Relaxed crystal structures

BaSn2Te3 (P-3m1), relaxed in r2SCAN+rVV10:
{"group": "P-3m1", "cell": {"a": 4.63, "c": 11.5}, "sites": [["Ba", "1a", 0, 0, 0], ["Te", "2d", "1/3", "2/3", 0.1893], ["Sn", "2d", "1/3", "2/3", 0.6544], ["Te", "1b", 0, 0, 0.5]]}

CaSn2Te3 (P-3m1), relaxed in r2SCAN+rVV10:
{"group": "P-3m1", "cell": {"a": 4.491, "c": 11.066}, "sites": [["Ca", "1a", 0, 0, 0], ["Te", "2d", "1/3", "2/3", 0.1664], ["Sn", "2d", "1/3", "2/3", 0.6648], ["Te", "1b", 0, 0, 0.5]]}

BaSn2TeSe2 (P-3m1), relaxed in r2SCAN+rVV10:
{"group": "P-3m1", "cell": {"a": 4.472, "c": 21.864}, "sites": [["Se", "1a", 0, 0, 0], ["Ba", "2d", "1/3", "2/3", 0.0907], ["Se", "2d", "1/3", "2/3", 0.8195], ["Sn", "2c", 0, 0, 0.2568], ["Te", "2d", "1/3", "2/3", 0.3417], ["Sn", "2d", "1/3", "2/3", 0.5735], ["Se", "1b", 0, 0, 0.5]]}

Ba2Sn4Te5Se (P-3m1), relaxed in r2SCAN+rVV10:
{"group": "P-3m1", "cell": {"a": 4.583, "c": 22.658}, "sites": [["Se", "1a", 0, 0, 0], ["Ba", "2d", "1/3", "2/3", 0.0856], ["Te", "2d", "1/3", "2/3", 0.817], ["Sn", "2c", 0, 0, 0.2629], ["Te", "2d", "1/3", "2/3", 0.3422], ["Sn", "2d", "1/3", "2/3", 0.5789], ["Te", "1b", 0, 0, 0.5]]}

BaSn2Te2Se (I4/mmm), relaxed in r2SCAN+rVV10:
{"group": "I4/mmm", "cell": {"a": 4.546, "c": 19.457}, "sites": [["Ba", "2a", 0, 0, 0], ["Se", "2b", 0, 0, 0.5], ["Te", "4e", 0, 0, 0.1753], ["Sn", "4e", 0, 0, 0.3363]]}

Ba2Sn4Te5S (P-3m1), relaxed in r2SCAN+rVV10:
{"group": "P-3m1", "cell": {"a": 4.555, "c": 22.55}, "sites": [["S", "1a", 0, 0, 0], ["Ba", "2d", "1/3", "2/3", 0.081], ["Te", "2d", "1/3", "2/3", 0.8205], ["Sn", "2c", 0, 0, 0.2602], ["Te", "2d", "1/3", "2/3", 0.3404], ["Sn", "2d", "1/3", "2/3", 0.5798], ["Te", "1b", 0, 0, 0.5]]}
